Relaxed point defects in Bi2ZnO5 (Pbca)

Each is one defect in a periodic cell, named by the atoms that it adds and removes. Nearby atoms may have rearranged, and its site needn't be the most stable one. Unless it was free, the lattice is the bulk crystal's, which may come from another functional.

One interstitial Ca atom (Bi32CaO80Zn16, charge +2), loosely relaxed in r2SCAN:
129
Lattice="-11.0477 0 0 -5.5238 0 10.0738 0 16.0292 0" pbc="T T T"
O -0.881 2.241 0.024
O -3.684 5.689 0.002
O -7.602 9.816 0.018
O -10.049 13.762 0.041
O -4.567 13.763 0.019
O -1.268 7.3 0.061
O -7.223 15.137 0.129
O -9.417 6.475 0.212
O -6.395 7.068 0.234
O -1.699 15.145 0.15
Zn -8.97 8.444 0.759
Bi -7.579 0.947 1.197
Bi -2.059 0.96 1.21
Bi -6.004 8.972 1.152
Bi -0.908 9.116 1.232
Bi -8.893 12.027 1.324
Bi -3.399 12.001 1.29
Bi -10.375 3.844 1.446
Bi -4.759 3.814 1.39
Zn -2.413 6.256 1.394
Zn -11.33 14.333 1.401
Zn -5.799 14.339 1.42
Ca -7.867 6.109 1.679
O -5.428 10.857 1.81
O -10.876 10.832 1.88
O -8.34 2.75 2.003
O -2.835 2.737 2.029
O -1.752 13.197 2.239
O -11.474 0.053 2.265
O -5.942 0.058 2.254
O -11.969 5.159 2.252
O -7.748 8.288 2.281
O -7.26 13.239 2.259
O -2.173 7.912 2.432
O -6.258 4.954 2.479
O -10.416 8.169 2.512
O -8.699 0.08 2.802
O -3.174 0.065 2.795
O -3.631 5.145 2.771
O -4.986 8.069 2.77
O -2.454 10.558 2.832
O -10.027 13.22 2.755
O -4.484 13.183 2.802
O -11.194 2.689 3.044
O -9.306 4.969 3.029
O -5.594 2.638 3.084
O -8.205 10.925 3.151
Zn -10.759 6.387 3.522
Zn -5.106 6.251 3.641
Bi -11.652 11.96 3.631
Zn -8.547 14.333 3.626
Zn -3.006 14.323 3.602
Bi -2.051 3.956 3.74
Bi -6.154 11.98 3.671
Bi -7.542 3.722 3.831
Bi -10.359 0.91 3.856
Bi -4.808 0.9 3.882
Bi -3.365 8.939 3.877
Bi -8.972 9.12 3.875
O -9.403 7.241 4.802
O -6.561 5.795 4.912
O -3.797 7.112 4.924
O -4.55 10.268 4.946
O -9.979 15.107 4.919
O -4.428 15.102 4.928
O -11.993 5.819 4.964
O -7.263 13.741 4.986
O -12.776 13.785 4.994
O -9.194 2.168 5.061
O -3.705 2.206 5.122
O -7.319 8.889 5.147
O -10.182 10.285 5.08
O -12.012 0.842 5.198
O -6.501 0.791 5.191
O -12.805 8.83 5.258
Bi -7.733 6.988 6.112
Bi -11.653 15.026 6.24
Bi -6.123 14.99 6.232
Bi -13.18 6.956 6.261
Zn -5.829 9.686 6.333
Bi -14.423 12.13 6.325
Bi -10.404 3.991 6.363
Bi -4.859 3.974 6.421
Bi -8.894 12.072 6.418
Zn -13.485 1.616 6.466
Zn -7.965 1.579 6.482
Zn -11.337 9.624 6.497
O -13.929 5.105 6.947
O -8.474 5.168 6.941
O -5.326 13.187 6.978
O -6.076 7.893 7.132
O -10.857 13.225 7.062
O -6.514 2.732 7.312
O -12.06 2.758 7.33
O -12.77 10.838 7.259
O -7.259 10.781 7.264
O -7.801 15.825 7.27
O -13.319 15.875 7.284
O -11.599 7.888 7.404
O -4.486 10.783 7.639
O -8.805 7.861 7.721
O -9.288 2.747 7.778
O -14.807 2.762 7.842
O -14.389 7.827 7.799
O -10.04 10.807 7.801
O -10.54 15.884 7.84
O -5.037 15.872 7.848
O -11.217 5.165 8.082
O -13.631 13.208 8.101
O -5.667 5.167 8.189
O -8.077 13.165 8.18
Zn -14.035 9.663 8.316
Zn -8.59 9.635 8.552
Zn -10.706 1.622 8.672
Zn -5.2 1.619 8.687
Bi -13.142 3.978 8.708
Bi -7.651 3.993 8.696
Bi -6.091 11.96 8.69
Bi -11.668 12.082 8.698
Bi -5.143 7.1 8.798
Bi -10.368 6.934 8.873
Bi -14.421 15.021 8.896
Bi -8.883 15.004 8.901
O -15.933 9.104 9.739
O -9.234 0.849 9.926
O -9.926 8.804 9.886
O -14.785 0.834 9.951
O -11.981 2.218 10.023
O -7.501 10.336 10.014

One interstitial Ca atom (Bi32CaO80Zn16), loosely relaxed in r2SCAN:
129
Lattice="-11.0477 0 0 -5.5238 0 10.0738 0 16.0292 0" pbc="T T T"
O -7.117 15.1 0.047
O -3.675 5.811 0.099
O -9.147 5.913 0.065
O -10.041 13.837 0.101
O -6.494 7.2 0.181
O -1.822 15.085 0.18
O -0.876 7.067 0.258
Bi -7.227 1.044 1.137
Bi -2.266 0.917 1.167
Ca -10.219 1.571 1.207
Bi -11.637 9.015 1.198
Bi -6.102 9.045 1.206
Bi -4.855 4.005 1.327
Bi -10.451 4.551 1.254
Bi -3.353 11.936 1.404
Bi -8.929 12.013 1.37
Zn -11.382 14.345 1.444
Zn -5.789 14.252 1.359
Zn -2.519 6.408 1.527
Zn -7.888 6.467 1.461
O -8.611 3.182 1.588
O -2.853 2.842 1.846
O -10.887 10.847 1.949
O -5.34 10.823 2.005
O -11.585 0.129 2.25
O -2.297 8.211 2.224
O -7.278 13.226 2.249
O -6.52 5.237 2.261
O -7.79 8.239 2.264
O -1.742 13.208 2.296
O -5.921 15.851 2.439
O -12.121 5.396 2.461
O -8.918 0.35 2.792
O -9.327 5.478 2.793
O -5.011 8.103 2.784
O -10.568 8.203 2.842
O -4.486 13.197 2.775
O -10.028 13.283 2.775
O -3.197 0.156 2.883
O -5.841 2.601 2.863
O -3.791 5.151 2.874
O -11.145 2.782 3.049
O -2.575 10.83 3.189
O -8.155 10.894 3.173
Bi -7.774 3.937 3.455
Zn -8.59 14.531 3.527
Zn -3.095 14.363 3.633
Bi -2.081 3.898 3.681
Zn -5.231 6.338 3.657
Bi -11.644 12.001 3.711
Bi -6.181 12.039 3.718
Zn -10.812 6.492 3.772
Bi -4.931 0.928 3.888
Bi -3.388 8.998 3.882
Bi -8.897 9.052 3.885
Bi -10.487 0.989 4.075
O -3.779 7.15 4.909
O -7.382 13.843 4.917
O -3.801 2.26 5.022
O -6.545 5.76 4.987
O -9.346 7.234 4.977
O -12.873 13.742 4.986
O -10.072 15.129 4.957
O -4.488 15.149 4.967
O -11.967 5.732 5.133
O -10.089 10.234 5.128
O -4.566 10.212 5.099
O -12.205 0.775 5.201
O -6.573 0.811 5.236
O -9.309 2.24 5.228
O -12.75 8.808 5.187
O -7.232 8.845 5.191
Bi -7.65 7.003 6.235
Bi -6.195 14.946 6.228
Bi -13.172 6.998 6.26
Bi -14.439 11.988 6.35
Bi -11.74 14.941 6.254
Zn -13.566 1.64 6.434
Bi -10.357 4.105 6.418
Bi -4.861 4.112 6.367
Bi -8.92 12.014 6.366
Zn -7.955 1.651 6.493
Zn -11.335 9.63 6.492
Zn -5.817 9.647 6.475
O -5.418 13.068 6.843
O -14.014 5.251 7.029
O -10.88 13.161 6.981
O -8.402 5.239 7.112
O -12.049 2.829 7.163
O -13.366 15.859 7.237
O -6.494 2.819 7.281
O -11.504 7.861 7.328
O -5.984 7.866 7.284
O -12.785 10.764 7.302
O -7.273 10.77 7.305
O -7.804 15.905 7.332
O -14.81 2.766 7.689
O -9.214 2.82 7.837
O -14.262 7.929 7.831
O -10.015 10.803 7.83
O -4.497 10.777 7.812
O -5.085 15.709 7.846
O -10.582 15.859 7.788
O -8.719 7.888 7.857
O -8.07 13.216 8.044
O -13.649 13.168 8.081
O -11.175 5.183 8.215
O -5.602 5.192 8.196
Zn -5.242 1.548 8.361
Zn -10.67 1.646 8.497
Bi -13.122 3.947 8.714
Zn -14.074 9.694 8.676
Zn -8.563 9.675 8.658
Bi -11.677 12.019 8.733
Bi -6.135 12.031 8.681
Bi -7.582 4.012 8.767
Bi -10.369 7.016 8.917
Bi -15.901 7.058 8.861
Bi -14.353 14.978 8.897
Bi -8.942 14.954 8.851
O -14.604 0.885 9.606
O -11.754 2.45 9.847
O -9.432 0.742 9.948
O -6.471 1.985 9.926
O -15.517 8.885 9.93
O -9.976 8.887 9.942
O -7.253 10.211 10.002
O -12.807 10.251 10.049
O -10.043 13.661 10.07

One interstitial Ca atom (Bi32CaO80Zn16, charge +1, atomic moments summing to 0.9 μB), loosely relaxed in r2SCAN:
129
Lattice="-11.0477 0 0 -5.5238 0 10.0738 0 16.0292 0" pbc="T T T"
O -4.542 13.673 -0.001
O -3.689 5.808 0.101
O -9.183 5.907 0.093
O -10.022 13.885 0.115
O -7.11 15.161 0.093
O -0.904 7.08 0.24
O -6.504 7.196 0.177
O -1.825 15.088 0.185
Bi -2.285 0.916 1.158
Bi -7.28 1.065 1.176
Ca -10.267 1.547 1.181
Bi -11.642 9.016 1.201
Bi -6.105 9.045 1.204
Bi -4.852 4.022 1.313
Bi -10.455 4.517 1.281
Bi -3.356 11.942 1.4
Bi -8.929 12.013 1.364
Zn -5.794 14.266 1.38
Zn -2.519 6.422 1.513
Zn -7.886 6.455 1.46
Zn -11.384 14.341 1.455
O -8.52 3.025 1.648
O -2.86 2.841 1.837
O -10.883 10.838 1.959
O -5.336 10.824 2.003
O -2.29 8.207 2.237
O -11.599 0.128 2.265
O -6.516 5.225 2.261
O -7.782 8.223 2.266
O -7.281 13.226 2.251
O -1.746 13.209 2.298
O -12.103 5.382 2.414
O -5.985 15.889 2.444
O -8.887 0.321 2.726
O -5.841 2.585 2.849
O -9.305 5.405 2.802
O -5.009 8.111 2.784
O -10.554 8.174 2.82
O -4.496 13.212 2.771
O -10.032 13.275 2.776
O -3.246 0.144 2.854
O -3.787 5.152 2.865
O -11.136 2.782 3.028
O -8.145 10.883 3.149
O -2.579 10.833 3.18
Bi -7.729 3.921 3.504
Zn -8.581 14.508 3.521
Zn -3.092 14.362 3.629
Bi -2.09 3.899 3.67
Zn -5.232 6.353 3.653
Bi -11.649 11.993 3.713
Bi -6.178 12.032 3.715
Zn -10.797 6.475 3.768
Bi -4.93 0.947 3.904
Bi -8.899 9.047 3.873
Bi -3.388 9.007 3.882
Bi -10.472 1.004 4.054
O -3.783 7.148 4.909
O -7.368 13.849 4.925
O -10.048 15.153 4.928
O -3.776 2.283 5.011
O -6.543 5.761 4.983
O -9.342 7.222 4.958
O -12.867 13.757 4.981
O -4.491 15.16 4.96
O -11.994 5.728 5.1
O -10.09 10.233 5.111
O -4.556 10.224 5.108
O -12.179 0.792 5.203
O -9.289 2.249 5.204
O -12.751 8.812 5.185
O -7.24 8.853 5.191
O -6.567 0.828 5.25
Bi -7.657 7.009 6.227
Bi -11.725 14.947 6.242
Bi -6.187 14.957 6.243
Bi -13.173 7.002 6.252
Zn -13.561 1.643 6.435
Bi -10.376 4.094 6.433
Bi -4.869 4.134 6.363
Bi -14.433 12.003 6.372
Bi -8.907 12.009 6.364
Zn -7.975 1.647 6.504
Zn -11.333 9.632 6.485
Zn -5.813 9.647 6.473
O -5.4 13.101 6.879
O -13.995 5.234 7.032
O -10.866 13.163 6.963
O -8.418 5.229 7.087
O -12.052 2.804 7.222
O -13.353 15.868 7.237
O -6.517 2.842 7.261
O -11.495 7.85 7.308
O -5.981 7.861 7.272
O -12.783 10.766 7.3
O -7.26 10.772 7.311
O -7.796 15.906 7.343
O -14.827 2.776 7.688
O -9.24 2.812 7.849
O -14.255 7.912 7.841
O -10.008 10.79 7.813
O -4.491 10.786 7.82
O -10.574 15.859 7.775
O -8.718 7.875 7.861
O -5.06 15.754 7.856
O -13.622 13.189 8.107
O -8.074 13.204 8.057
O -11.187 5.171 8.229
O -5.602 5.193 8.2
Zn -5.272 1.587 8.33
Zn -10.695 1.63 8.525
Bi -13.159 3.957 8.708
Zn -14.072 9.689 8.672
Zn -8.559 9.667 8.654
Bi -11.66 12.011 8.724
Bi -6.134 12.028 8.694
Bi -7.601 4.023 8.756
Bi -8.945 14.943 8.849
Bi -10.382 7.017 8.914
Bi -4.865 7.066 8.866
Bi -14.34 15.006 8.899
O -14.519 0.934 9.642
O -9.442 0.732 9.941
O -6.487 1.987 9.906
O -11.786 2.385 9.919
O -15.522 8.888 9.928
O -9.981 8.883 9.937
O -7.261 10.214 10.007
O -12.806 10.252 10.045
